Relaxed point defects in PdSe2O5 (C2/c)

Each is one defect in a periodic cell, named by the atoms that it adds and removes. Nearby atoms may have rearranged, and its site needn't be the most stable one. Unless it was free, the lattice is the bulk crystal's, which may come from another functional.

O in place of one Se atom (O51Pd10Se19, charge -2), loosely relaxed in r2SCAN+rVV10:
80
Lattice="6.0857 -8.397 0.0329 -8.2571 -2.799 6.6901 -3.9142 -8.397 -6.7558" pbc="T T T"
Pd -3.902 -8.331 -6.662
Se 0.107 -14.267 -5.495
O 1.335 -13.212 -5.191
O -4.522 -10.921 -5.065
Se -2.957 -11.695 -4.59
O -3.062 -6.537 -4.593
O -0.252 -9.882 -4.228
O -0.048 -15.389 -4.143
O -0.404 -6.906 -3.456
O -6.578 -9.612 -3.422
Pd -4.886 -8.36 -3.39
O -3.231 -7.299 -3.376
O -3.489 -12.73 -3.343
O -0.571 -12.369 -3.288
Pd 1.06 -11.158 -3.347
O -3.68 -15.355 -2.631
O -3.645 -9.777 -2.523
O 2.392 -12.366 -2.438
Se -7.111 -10.668 -2.213
Se -1.021 -7.903 -2.247
Se -0.985 -13.526 -2.13
O 0.593 -14.265 -1.691
O -5.571 -11.483 -1.739
O 0.554 -8.68 -1.673
Se -3.947 -5.088 -1.256
Se -3.976 -16.272 -1.223
Se -3.993 -10.778 -1.221
O -7.391 -15.132 -1.104
Se 2.081 -7.901 -1.148
O -7.392 -9.687 -0.858
O 4.763 -9.599 -0.904
O -1.349 -6.895 -0.914
O -1.294 -12.594 -0.736
O -4.461 -15.146 -0.07
Pd -6.094 -13.953 -0.072
O -7.676 -12.681 -0.106
O -1.552 -9.988 -0.053
O -7.605 -7.104 -0.087
O -1.607 -4.284 -0.099
O -10.614 -12.529 0.029
Pd 0.02 -11.268 0.044
O -4.519 -9.73 0.028
Pd -6.063 -8.413 -0.03
O 4.589 -6.977 -0.005
Pd -0.063 -5.605 -0.034
O 1.479 -6.89 0.072
O -4.502 -4.163 0.09
O -4.794 -12.677 0.82
O -4.739 -7.142 0.827
O 1.225 -4.303 0.839
O 1.331 -9.955 0.877
Se -8.22 -11.661 1.147
O -10.816 -10.136 1.055
Se -2.066 -14.503 1.221
Se -2.078 -8.925 1.167
Se -2.147 -3.299 1.186
O -6.647 -10.895 1.641
O -0.521 -8.154 1.628
O -6.582 -5.344 1.678
Se -5.101 -11.656 2.131
Se -5.03 -6.117 2.142
Se 1.033 -8.895 2.163
O -2.381 -9.917 2.506
O -8.437 -7.135 2.485
O -2.421 -4.363 2.473
O -2.615 -12.507 3.242
O -2.589 -7.029 3.17
Pd -7.128 -8.417 3.342
Pd -1.093 -5.668 3.298
O -5.619 -12.679 3.385
Pd -1.076 -11.205 3.364
O 0.481 -9.893 3.434
O -5.565 -7.129 3.405
O -5.833 -9.691 4.217
O -5.865 -4.089 4.209
Se -3.2 -13.468 4.534
Se -3.159 -7.933 4.526
O -7.737 -5.867 5.012
O -1.609 -8.662 5.093
Se -6.175 -5.127 5.518

O in place of one Se atom (O51Pd10Se19, charge -1, atomic moments summing to 0.9 μB), loosely relaxed in r2SCAN+rVV10:
80
Lattice="6.0857 -8.397 0.0329 -8.2571 -2.799 6.6901 -3.9142 -8.397 -6.7558" pbc="T T T"
Pd -3.944 -8.388 -6.672
Se 0.123 -14.347 -5.507
O 1.484 -13.466 -5.132
O -4.496 -10.92 -5.071
Se -2.934 -11.688 -4.582
O -2.966 -6.493 -4.588
O -0.149 -15.425 -4.176
O -0.239 -9.886 -4.227
O -0.532 -12.419 -3.353
Pd 1.069 -11.171 -3.363
O -6.583 -9.632 -3.442
Pd -4.957 -8.371 -3.443
O -3.362 -7.204 -3.418
O -0.385 -6.911 -3.432
O -3.469 -12.716 -3.332
O -3.693 -15.341 -2.6
O -3.674 -9.719 -2.559
O 2.393 -12.398 -2.474
Se -7.11 -10.678 -2.212
Se -0.975 -7.907 -2.207
Se -0.995 -13.52 -2.149
O 0.579 -14.272 -1.702
O -5.56 -11.469 -1.741
O 0.563 -8.692 -1.653
Se -3.959 -5.09 -1.265
Se -3.987 -16.282 -1.213
Se -3.99 -10.728 -1.248
Se 2.11 -7.903 -1.148
O -7.402 -15.188 -1.02
O -7.393 -9.681 -0.873
O 4.76 -9.628 -0.88
O -1.311 -6.889 -0.889
O -1.294 -12.549 -0.789
Pd -6.099 -13.963 -0.061
O -7.673 -12.68 -0.103
O -1.553 -9.958 -0.059
O -7.624 -7.102 -0.082
O -1.581 -4.296 -0.084
O -4.487 -15.181 -0.038
O -10.621 -12.511 0.033
Pd 0.016 -11.243 0.026
O -4.518 -9.7 0.01
Pd -6.075 -8.4 -0.029
O 4.538 -7.066 0.001
Pd -0.025 -5.599 -0.017
O 1.52 -6.889 0.076
O -4.509 -4.142 0.059
O -4.793 -12.682 0.807
O -4.757 -7.125 0.825
O 1.324 -9.945 0.879
O 1.267 -4.302 0.853
O -10.885 -10.082 1.014
Se -2.081 -14.498 1.223
Se -8.202 -11.658 1.154
Se -2.083 -8.91 1.172
Se -2.127 -3.299 1.187
O -6.637 -10.892 1.635
O -0.528 -8.139 1.64
O -6.6 -5.327 1.668
Se -5.09 -11.666 2.123
Se -5.044 -6.091 2.135
Se 1.024 -8.889 2.167
O -2.382 -9.91 2.505
O -8.436 -7.125 2.498
O -2.406 -4.343 2.488
O -2.6 -6.978 3.221
O -2.625 -12.499 3.26
Pd -1.084 -5.642 3.318
O -5.617 -12.684 3.378
Pd -1.08 -11.197 3.364
O 0.472 -9.889 3.436
Pd -7.121 -8.404 3.351
O -5.569 -7.102 3.405
O -5.829 -9.695 4.215
O -5.867 -4.075 4.214
Se -3.186 -13.483 4.536
Se -3.171 -7.923 4.534
O -7.73 -5.869 5.018
O -1.627 -8.671 5.096
Se -6.175 -5.11 5.519

Pd in place of one O atom (O49Pd11Se20, charge +2), loosely relaxed in r2SCAN+rVV10:
80
Lattice="6.0857 -8.397 0.0329 -8.2571 -2.799 6.6901 -3.9142 -8.397 -6.7558" pbc="T T T"
Se 0.003 -14.508 -5.71
O -4.449 -10.906 -5.091
Se -2.653 -6.183 -4.684
Pd 1.588 -13.114 -4.639
Se -2.903 -11.675 -4.599
O -0.09 -15.404 -4.266
O -0.294 -9.785 -4.109
O -6.537 -9.662 -3.457
Pd -4.972 -8.398 -3.462
O -3.44 -7.076 -3.451
Pd -4.982 -13.973 -3.409
O -0.436 -6.918 -3.417
O -3.434 -12.677 -3.323
O -0.49 -12.391 -3.342
Pd 0.991 -11.001 -3.167
O -3.662 -15.25 -2.565
O -3.719 -9.676 -2.56
O 2.312 -12.398 -2.473
Se -7.091 -10.694 -2.212
Se -1.046 -13.494 -2.133
Se -1.021 -7.904 -2.145
O 0.541 -14.264 -1.711
O -5.557 -11.495 -1.691
O 0.52 -8.7 -1.651
Se -3.948 -16.335 -1.312
Se -4.005 -10.7 -1.237
Se 2.085 -7.924 -1.206
Se -4.016 -5.104 -1.195
O -7.375 -15.379 -0.909
O -7.403 -9.698 -0.885
O -1.316 -6.859 -0.857
O -1.343 -12.52 -0.798
O 4.792 -9.742 -0.809
O -1.567 -9.91 -0.083
O -7.636 -7.099 -0.125
O 4.656 -7.078 -0.128
O -1.57 -4.309 -0.065
O -4.505 -15.372 0.004
O -7.683 -12.903 0.042
O -10.62 -12.566 -0.009
Pd -0.025 -11.206 0.013
O -4.529 -9.696 0.03
Pd -6.09 -8.402 -0.041
Pd -0.003 -5.592 0.004
Pd -6.107 -14.159 0.059
O 1.538 -12.505 0.093
O 1.541 -6.901 0.053
O -10.856 -9.919 0.61
O 1.295 -9.917 0.817
O -4.785 -7.094 0.78
O 1.317 -4.328 0.862
O -4.825 -12.903 0.969
Se -2.089 -14.494 1.182
Se -8.175 -11.724 1.169
Se -2.103 -8.895 1.179
Se -2.092 -3.284 1.193
O -6.614 -10.954 1.592
O -0.549 -8.117 1.668
O -6.637 -5.325 1.661
Se 0.999 -8.897 2.134
Se -5.072 -6.092 2.117
Se -5.09 -11.723 2.156
O -8.472 -7.146 2.447
O -2.397 -9.918 2.494
O -2.381 -4.291 2.52
O -2.663 -12.49 3.298
Pd -1.087 -11.205 3.347
Pd -7.155 -8.407 3.317
O -2.631 -6.864 3.275
O 0.483 -9.915 3.4
O -5.585 -7.13 3.369
O -5.66 -12.589 3.514
O -5.863 -9.699 4.177
O -5.865 -4.093 4.182
Se -3.173 -13.538 4.537
Se -3.139 -7.949 4.471
O -1.582 -8.701 4.951
O -7.712 -5.927 4.964
Se -6.162 -5.157 5.456
Pd -8.229 -2.876 6.639

Pd in place of one O atom (O49Pd11Se20, charge -2), loosely relaxed in r2SCAN+rVV10:
80
Lattice="6.0857 -8.397 0.0329 -8.2571 -2.799 6.6901 -3.9142 -8.397 -6.7558" pbc="T T T"
Se -0.043 -14.357 -5.675
O 1.521 -13.754 -4.982
O -4.469 -10.879 -5.045
Se -2.89 -11.631 -4.569
O -0.479 -15.429 -4.45
O -0.231 -9.878 -4.27
Se -3.332 -6.55 -4.331
Pd -4.957 -8.218 -3.776
O -6.588 -9.67 -3.453
Pd -4.969 -14.013 -3.391
O -0.541 -12.391 -3.371
Pd 1.08 -11.158 -3.375
O -0.455 -6.946 -3.408
O -3.415 -12.697 -3.345
O -3.661 -15.295 -2.48
O -3.618 -9.745 -2.518
O 2.403 -12.383 -2.44
Se -7.087 -10.713 -2.225
Se -0.993 -7.965 -2.16
Se -1.037 -13.453 -2.137
O -5.521 -11.51 -1.768
Pd -3.432 -7.468 -1.758
O 0.545 -14.184 -1.696
O 0.659 -8.702 -1.621
Se -3.976 -16.312 -1.162
Se -3.962 -10.779 -1.234
Se 2.178 -7.918 -1.177
Se -3.945 -5.041 -1.187
O -7.374 -15.278 -0.906
O -7.355 -9.722 -0.873
O 4.748 -9.697 -0.893
O -1.321 -12.468 -0.787
O -1.226 -6.932 -0.797
O -7.621 -12.681 -0.123
O -1.531 -9.851 -0.056
Pd -6.046 -8.398 -0.058
O -7.627 -7.083 -0.116
O 4.509 -6.998 -0.133
O -1.528 -4.271 -0.063
Pd -6.073 -13.995 -0.026
O -10.625 -12.52 -0.01
O -4.51 -9.74 0.019
Pd 6.055 -8.395 0.012
Pd 0.059 -5.591 0.01
O -4.521 -15.294 0.079
O 1.524 -12.489 0.149
Pd 0.002 -11.174 0.062
O 1.628 -6.879 0.075
O -4.771 -12.677 0.79
O -4.735 -7.086 0.826
O -10.947 -10.003 0.878
O 1.333 -9.892 0.911
O 1.335 -4.221 0.854
Se -8.173 -11.651 1.118
Se -2.097 -14.499 1.194
Se -2.069 -8.85 1.212
Se -2.092 -3.277 1.199
O -6.621 -10.893 1.644
O -0.52 -8.105 1.733
O -6.622 -5.332 1.665
Se -5.055 -11.657 2.11
Se -5.06 -6.081 2.15
Se 1.048 -8.875 2.229
O -2.389 -9.904 2.497
O -8.479 -7.142 2.455
O -2.376 -4.333 2.487
O -2.639 -12.51 3.256
Pd -7.161 -8.427 3.328
O -2.622 -6.914 3.297
O -5.578 -12.694 3.35
Pd -1.081 -11.202 3.365
O -5.588 -7.126 3.385
O 0.481 -9.902 3.467
O -5.824 -9.692 4.181
O -5.857 -4.1 4.194
Se -3.193 -13.531 4.507
Se -3.159 -7.93 4.558
O -7.714 -5.893 4.978
O -1.602 -8.687 5.054
Se -6.165 -5.135 5.497

Pd in place of one O atom (O49Pd11Se20, charge +1, atomic moments summing to 0.9 μB), loosely relaxed in r2SCAN+rVV10:
80
Lattice="6.0857 -8.397 0.0329 -8.2571 -2.799 6.6901 -3.9142 -8.397 -6.7558" pbc="T T T"
Se 0.055 -14.519 -5.64
O -4.469 -10.908 -5.089
Pd 1.617 -13.087 -4.655
Se -2.704 -6.194 -4.681
Se -2.916 -11.678 -4.607
O -0.144 -15.519 -4.266
O -0.288 -9.792 -4.143
O -6.542 -9.697 -3.451
Pd -4.96 -8.436 -3.446
O -3.37 -7.177 -3.43
O -0.418 -6.929 -3.401
O -3.441 -12.686 -3.333
O -0.509 -12.366 -3.33
Pd 0.993 -10.992 -3.177
O -3.656 -15.265 -2.596
O -3.693 -9.722 -2.546
O 2.325 -12.357 -2.438
Se -7.094 -10.713 -2.201
Se -1.016 -7.92 -2.151
Se -1.036 -13.489 -2.138
O 0.554 -14.253 -1.731
O -5.558 -11.51 -1.679
O 0.528 -8.718 -1.645
Se -3.95 -16.313 -1.307
Se -3.998 -10.728 -1.222
Se 2.08 -7.918 -1.178
Se -4.009 -5.091 -1.198
O -7.362 -15.308 -0.943
O -7.396 -9.7 -0.882
O -1.33 -6.885 -0.854
O -1.338 -12.531 -0.788
O 4.774 -9.745 -0.819
O -1.568 -9.924 -0.072
O -7.624 -7.095 -0.128
O 4.628 -7.084 -0.137
O -1.593 -4.306 -0.069
O -4.491 -15.302 -0.033
Pd -6.089 -14.07 0.003
O -7.678 -12.821 -0.002
O -10.624 -12.561 -0.009
Pd -0.024 -11.217 0.027
O -4.525 -9.704 0.033
Pd -6.081 -8.403 -0.046
Pd -0.03 -5.6 0.001
O 1.507 -6.908 0.064
O -4.554 -4.124 0.079
O -10.849 -9.927 0.595
O 1.295 -9.93 0.838
O -4.776 -7.095 0.78
O 1.29 -4.32 0.849
O -4.806 -12.821 0.937
Se -2.084 -14.5 1.185
Se -8.183 -11.685 1.158
Se -2.103 -8.9 1.184
Se -2.11 -3.282 1.194
O -6.624 -10.917 1.606
O -0.549 -8.132 1.672
O -6.629 -5.327 1.663
Se -5.065 -6.094 2.118
Se -5.092 -11.682 2.154
Se 1.005 -8.902 2.15
O -8.462 -7.148 2.447
O -2.399 -9.924 2.498
O -2.394 -4.301 2.513
O -2.63 -6.886 3.246
O -2.663 -12.493 3.296
Pd -7.148 -8.412 3.331
Pd -1.071 -5.59 3.326
Pd -1.089 -11.21 3.357
O 0.48 -9.92 3.413
O -5.578 -7.131 3.368
O -5.654 -12.589 3.489
O -5.862 -9.7 4.197
O -5.868 -4.101 4.187
Se -3.183 -13.541 4.535
Se -3.146 -7.93 4.483
O -1.585 -8.679 4.958
O -7.716 -5.923 4.967
Se -6.166 -5.158 5.47
Pd -8.243 -2.86 6.631

Pd in place of one O atom (O49Pd11Se20, charge -1, atomic moments summing to 0.9 μB), loosely relaxed in r2SCAN+rVV10:
80
Lattice="6.0857 -8.397 0.0329 -8.2571 -2.799 6.6901 -3.9142 -8.397 -6.7558" pbc="T T T"
Se -0.011 -14.353 -5.648
O -4.478 -10.894 -5.057
O 1.559 -13.748 -4.98
Se -2.907 -11.647 -4.583
O -0.446 -15.421 -4.422
Se -3.285 -6.541 -4.367
O -0.224 -9.872 -4.25
Pd -4.938 -8.257 -3.769
O -6.605 -9.687 -3.477
Pd -4.974 -14.009 -3.384
O -0.53 -12.381 -3.379
Pd 1.078 -11.146 -3.371
O -0.446 -6.933 -3.383
O -3.425 -12.698 -3.341
O -3.668 -15.287 -2.497
O 2.381 -12.394 -2.463
O -3.614 -9.715 -2.541
Se -7.092 -10.706 -2.23
Se -1.051 -13.437 -2.147
Se -0.966 -7.969 -2.145
O -5.517 -11.485 -1.775
Pd -3.4 -7.431 -1.786
O 0.52 -14.192 -1.695
O 0.666 -8.706 -1.624
Se -3.965 -10.745 -1.253
Se -3.98 -16.296 -1.17
Se 2.177 -7.903 -1.159
Se -3.983 -5.049 -1.209
O -7.366 -15.26 -0.899
O -7.354 -9.695 -0.889
O 4.735 -9.699 -0.89
O -1.327 -12.452 -0.797
O -1.221 -6.951 -0.774
O -7.626 -12.687 -0.115
Pd -6.055 -8.392 -0.062
O -7.634 -7.1 -0.108
O 4.514 -6.996 -0.118
O -1.532 -4.301 -0.058
Pd -6.067 -13.981 -0.033
O -10.624 -12.527 -0.008
O -1.547 -9.863 -0.039
O -4.504 -9.698 -0.004
Pd 0.039 -5.597 0.015
O -4.515 -15.268 0.067
O 1.523 -12.48 0.129
Pd -0.003 -11.171 0.063
O 1.605 -6.865 0.078
O -4.765 -12.675 0.789
O -10.937 -10.002 0.831
O -4.746 -7.103 0.821
O 1.332 -9.906 0.919
O 1.313 -4.258 0.851
Se -8.168 -11.655 1.125
Se -2.093 -14.52 1.209
Se -2.067 -8.86 1.235
Se -2.096 -3.301 1.199
O -6.618 -10.888 1.636
O -0.516 -8.112 1.736
O -6.623 -5.337 1.66
Se -5.059 -11.66 2.108
Se -5.07 -6.095 2.142
Se 1.044 -8.891 2.237
O -2.388 -9.908 2.525
O -8.467 -7.162 2.472
O -2.38 -4.346 2.496
O -2.631 -12.512 3.256
Pd -7.147 -8.433 3.336
O -2.612 -6.906 3.304
O -5.584 -12.693 3.352
Pd -1.083 -11.206 3.37
O -5.59 -7.134 3.388
O 0.47 -9.91 3.481
O -5.817 -9.69 4.191
O -5.867 -4.106 4.182
Se -3.194 -13.527 4.51
Se -3.15 -7.917 4.57
O -7.723 -5.9 4.986
O -1.602 -8.681 5.065
Se -6.172 -5.137 5.491
Pd -2.202 -11.204 6.695

Pd in place of one Se atom (O50Pd11Se19, charge -2), loosely relaxed in r2SCAN+rVV10:
80
Lattice="6.0857 -8.397 0.0329 -8.2571 -2.799 6.6901 -3.9142 -8.397 -6.7558" pbc="T T T"
Se 0.346 -14.44 -5.436
O 1.855 -13.821 -4.992
O -4.386 -10.879 -5.034
Se -2.861 -11.725 -4.575
Pd -2.64 -6.628 -4.608
O -0.246 -10.009 -4.326
O 0.011 -15.504 -4.119
O -0.739 -6.988 -3.563
O -0.468 -12.509 -3.395
Pd 1.074 -11.206 -3.358
O -6.385 -9.625 -3.421
O -3.419 -12.748 -3.337
Pd -4.78 -8.314 -3.141
O -3.246 -7.028 -2.729
O -3.768 -15.319 -2.585
O 2.386 -12.388 -2.391
O -3.564 -9.758 -2.376
Se -7.006 -10.68 -2.25
Se -1.42 -7.828 -2.176
Se -0.984 -13.542 -2.145
O -5.496 -11.503 -1.694
O 0.363 -8.602 -1.715
O 0.559 -14.254 -1.605
Se -4.02 -16.382 -1.223
Se 1.888 -7.937 -1.237
Se -3.97 -5.062 -1.16
Se -3.951 -10.791 -1.105
O -7.363 -15.251 -0.893
O -7.365 -9.715 -0.907
O -1.432 -6.767 -0.857
O -1.332 -12.501 -0.847
O 4.909 -9.606 -0.77
Pd -5.827 -19.396 -0.22
O -7.594 -12.687 -0.169
O -10.443 -12.452 -0.111
O -7.661 -7.144 -0.141
O -1.551 -4.2 -0.055
O -4.483 -15.264 -0.018
Pd -6.046 -13.988 -0.047
Pd -0.041 -11.194 0.027
O -1.635 -9.924 -0.028
Pd -6.092 -8.428 -0.03
O 4.664 -7.043 -0.025
Pd -0.041 -5.572 -0.006
O 1.509 -12.466 0.146
O -4.54 -9.745 0.117
O 1.453 -6.902 0.06
O -10.511 -9.677 0.184
O 1.261 -9.871 0.846
O -4.811 -7.134 0.828
O 1.311 -4.323 0.842
O -4.771 -12.682 0.856
Se -2.195 -14.538 1.125
Se -8.213 -11.73 1.101
Se -2.158 -8.894 1.223
Se -2.054 -3.188 1.222
O -6.68 -10.932 1.65
O -6.725 -5.371 1.624
O -0.607 -8.11 1.681
Se -5.185 -6.131 2.141
Se -5.124 -11.661 2.166
Se 0.969 -8.844 2.159
O -8.634 -7.164 2.387
O -2.432 -9.92 2.537
O -2.386 -4.237 2.502
O -2.647 -12.488 3.307
Pd -1.083 -11.21 3.345
Pd -7.367 -8.474 3.252
O -5.766 -7.186 3.344
O -2.734 -6.856 3.272
Pd -1.11 -5.614 3.336
O -5.647 -12.695 3.406
O 0.479 -9.906 3.398
O -6.032 -9.687 4.146
O -5.831 -4.15 4.057
Se -3.222 -7.892 4.549
Se -3.161 -13.451 4.624
O -1.676 -8.667 4.904
O -7.684 -5.873 5.004
Se -6.092 -5.134 5.416

Pd in place of one Se atom (O50Pd11Se19, charge -1, atomic moments summing to 0.9 μB), loosely relaxed in r2SCAN+rVV10:
80
Lattice="6.0857 -8.397 0.0329 -8.2571 -2.799 6.6901 -3.9142 -8.397 -6.7558" pbc="T T T"
Se 0.309 -14.45 -5.439
O -4.405 -10.875 -5.052
O 1.816 -13.789 -4.99
Se -2.869 -11.705 -4.591
Pd -2.679 -6.519 -4.543
O -0.246 -9.993 -4.303
O -0.018 -15.507 -4.129
O -0.741 -6.963 -3.543
O -0.469 -12.5 -3.4
Pd 1.073 -11.199 -3.351
O -6.414 -9.628 -3.41
O -3.429 -12.724 -3.349
Pd -4.818 -8.324 -3.146
O -3.291 -7.084 -2.772
O -3.696 -15.295 -2.62
O 2.386 -12.395 -2.397
O -3.591 -9.749 -2.381
Se -7.029 -10.686 -2.235
Se -1.304 -7.88 -2.152
Se -0.99 -13.529 -2.15
O -5.514 -11.502 -1.686
O 0.391 -8.607 -1.74
O 0.552 -14.251 -1.617
Se -3.973 -16.298 -1.273
Se 1.932 -7.912 -1.243
Se -3.982 -5.061 -1.161
Se -3.969 -10.781 -1.105
O -7.362 -15.265 -0.896
O -7.387 -9.715 -0.894
O -1.404 -6.798 -0.862
O -1.334 -12.495 -0.847
O 4.885 -9.604 -0.806
Pd -5.862 -19.462 -0.172
O -7.611 -12.705 -0.158
O -10.484 -12.509 -0.096
O -7.67 -7.129 -0.145
O -1.561 -4.215 -0.058
O -4.471 -15.238 -0.045
Pd -6.058 -13.984 -0.047
Pd -0.039 -11.196 0.022
O -1.621 -9.914 -0.028
Pd -6.105 -8.425 -0.033
O 4.662 -7.067 -0.005
O 1.468 -6.889 0.041
Pd -0.039 -5.568 -0.012
O 1.509 -12.475 0.149
O -4.554 -9.738 0.118
O -10.539 -9.872 0.376
O 1.271 -9.878 0.823
O -4.816 -7.131 0.819
O 1.303 -4.312 0.832
O -4.785 -12.684 0.852
Se -2.184 -14.515 1.128
Se -8.212 -11.733 1.107
Se -2.138 -8.881 1.225
Se -2.066 -3.202 1.216
O -6.716 -5.364 1.624
O -6.682 -10.932 1.65
O -0.578 -8.103 1.674
Se 0.993 -8.858 2.141
Se -5.175 -6.132 2.135
Se -5.12 -11.656 2.16
O -8.626 -7.156 2.383
O -2.406 -9.896 2.548
O -2.377 -4.254 2.505
Pd -7.358 -8.457 3.245
O -2.642 -12.482 3.286
Pd -1.075 -11.205 3.339
O -5.758 -7.183 3.342
O -2.688 -6.866 3.28
Pd -1.095 -5.595 3.329
O -5.646 -12.686 3.406
O 0.489 -9.9 3.392
O -6.017 -9.676 4.133
O -5.842 -4.145 4.076
Se -3.173 -13.453 4.588
Se -3.188 -7.9 4.55
O -1.623 -8.65 4.972
O -7.708 -5.885 4.978
Se -6.115 -5.159 5.407

Se in place of one O atom (O49Pd10Se21, charge +2), loosely relaxed in r2SCAN+rVV10:
80
Lattice="6.0857 -8.397 0.0329 -8.2571 -2.799 6.6901 -3.9142 -8.397 -6.7558" pbc="T T T"
Se -0.165 -14.489 -5.597
O -4.464 -10.922 -5.094
Se 1.636 -12.608 -5.044
Se -2.929 -11.702 -4.588
Se -2.645 -6.093 -4.499
O -0.199 -15.387 -4.176
O -0.219 -9.964 -4.249
O -6.537 -9.647 -3.45
O -0.431 -7.028 -3.453
Pd -5 -8.344 -3.404
O -3.471 -12.707 -3.321
O -3.473 -6.992 -3.329
O -0.596 -12.368 -3.155
Pd 1.029 -11.162 -3.169
O -3.634 -15.363 -2.757
O -3.723 -9.643 -2.558
O 2.341 -12.366 -2.209
Se -7.092 -10.69 -2.219
Se -1 -8.005 -2.165
Se -1.077 -13.535 -1.993
O -5.545 -11.491 -1.717
O 0.557 -8.813 -1.713
O 0.525 -14.281 -1.647
Se -3.919 -16.329 -1.406
Se -3.991 -10.693 -1.254
O -7.341 -15.184 -1.159
Se 2.104 -7.999 -1.227
Se -4.047 -5.147 -1.045
O -7.395 -9.707 -0.877
O -1.285 -6.937 -0.896
O 4.805 -9.624 -0.782
O -1.377 -12.604 -0.623
O -4.408 -15.186 -0.224
Pd -6.015 -13.956 -0.249
O -7.633 -12.723 -0.145
O -1.558 -9.953 -0.093
O -7.635 -7.121 -0.076
Pd -6.067 -19.54 0.003
O -10.611 -12.448 0.014
O -4.526 -9.713 0.033
Pd -6.09 -8.42 -0.015
O 1.533 -6.965 0.005
O 4.579 -6.987 -0.012
Pd -0.008 -5.634 -0.019
O -1.58 -4.348 -0.049
Pd -0.045 -11.271 0.106
O -4.62 -4.215 0.25
O -4.746 -12.743 0.782
O 1.303 -9.969 0.823
O -10.863 -9.791 0.77
O -4.799 -7.12 0.832
O 1.288 -4.351 0.868
Se -8.149 -11.719 1.139
Se -2.096 -8.907 1.147
Se -2.1 -14.538 1.248
Se -2.102 -3.31 1.201
O -6.607 -10.952 1.624
O -0.53 -8.146 1.601
O -6.663 -5.375 1.76
Se -5.06 -11.726 2.103
Se 1.009 -8.913 2.112
Se -5.092 -6.136 2.184
O -2.396 -9.912 2.478
O -8.48 -7.216 2.491
O -2.389 -4.314 2.532
O -2.572 -6.986 3.098
O -2.669 -12.473 3.315
Pd -1.091 -11.197 3.341
Pd -7.155 -8.489 3.326
Pd -1.062 -5.637 3.264
O -5.591 -12.747 3.374
O 0.473 -9.903 3.396
O -5.597 -7.202 3.416
O -5.843 -9.794 4.145
O -5.873 -4.073 4.191
Se -3.126 -7.946 4.383
Se -3.181 -13.468 4.6
O -1.599 -8.683 4.99
O -7.725 -5.863 5.031
Se -6.176 -5.085 5.506

Se in place of one O atom (O49Pd10Se21, charge +1, atomic moments summing to 0.8 μB), loosely relaxed in r2SCAN+rVV10:
80
Lattice="6.0857 -8.397 0.0329 -8.2571 -2.799 6.6901 -3.9142 -8.397 -6.7558" pbc="T T T"
Se -0.172 -14.534 -5.58
O -4.47 -10.921 -5.094
Se 1.641 -12.883 -5.049
Se -2.929 -11.697 -4.588
Se -2.647 -6.141 -4.507
O -0.214 -9.939 -4.256
O -0.234 -15.471 -4.174
O -6.543 -9.666 -3.457
Pd -4.992 -8.37 -3.392
O -0.417 -7.019 -3.431
O -3.477 -12.703 -3.325
O -3.423 -7.073 -3.31
O -0.62 -12.326 -3.161
Pd 1.033 -11.129 -3.18
O -3.643 -15.364 -2.77
O -3.7 -9.67 -2.551
O 2.362 -12.321 -2.198
Se -7.095 -10.693 -2.215
Se -1.001 -8.001 -2.159
Se -1.071 -13.505 -2.015
O 0.537 -14.247 -1.681
O -5.544 -11.477 -1.719
O 0.552 -8.794 -1.688
Se -3.927 -16.293 -1.387
O -7.361 -15.128 -1.176
Se -3.984 -10.706 -1.242
Se 2.101 -7.994 -1.212
Se -4.032 -5.119 -1.069
O -7.39 -9.689 -0.886
O -1.297 -6.935 -0.886
O 4.787 -9.656 -0.803
O -1.369 -12.604 -0.619
Pd -6.016 -13.905 -0.252
O -4.385 -15.132 -0.228
O -7.639 -12.687 -0.14
O -1.563 -9.957 -0.084
O -7.62 -7.107 -0.083
Pd -6.082 -19.563 -0.017
O -10.618 -12.468 0.007
O -4.517 -9.702 0.028
Pd -6.079 -8.408 -0.025
O 4.522 -7.062 -0.024
O 1.52 -6.966 0.017
Pd -0.015 -5.634 -0.015
O -1.582 -4.342 -0.05
Pd -0.04 -11.271 0.112
O -4.617 -4.217 0.251
O -4.749 -12.709 0.791
O 1.31 -9.97 0.839
O -10.843 -9.87 0.772
O -4.79 -7.108 0.824
O 1.281 -4.345 0.867
Se -8.16 -11.688 1.14
Se -2.095 -14.531 1.239
Se -2.099 -8.907 1.153
Se -2.11 -3.301 1.196
O -6.609 -10.928 1.627
O -0.529 -8.154 1.6
O -6.656 -5.37 1.76
Se -5.056 -11.694 2.11
Se 1.011 -8.91 2.124
Se -5.082 -6.126 2.176
O -2.392 -9.912 2.486
O -8.473 -7.209 2.482
O -2.397 -4.309 2.524
O -2.571 -6.989 3.089
O -2.663 -12.479 3.306
Pd -7.149 -8.477 3.334
Pd -1.067 -5.637 3.251
O -5.591 -12.72 3.369
Pd -1.09 -11.198 3.351
O 0.468 -9.9 3.405
O -5.587 -7.193 3.408
O -5.845 -9.778 4.165
O -5.871 -4.078 4.194
Se -3.14 -7.91 4.404
Se -3.184 -13.488 4.577
O -1.613 -8.646 5.021
O -7.721 -5.872 5.018
Se -6.171 -5.097 5.504
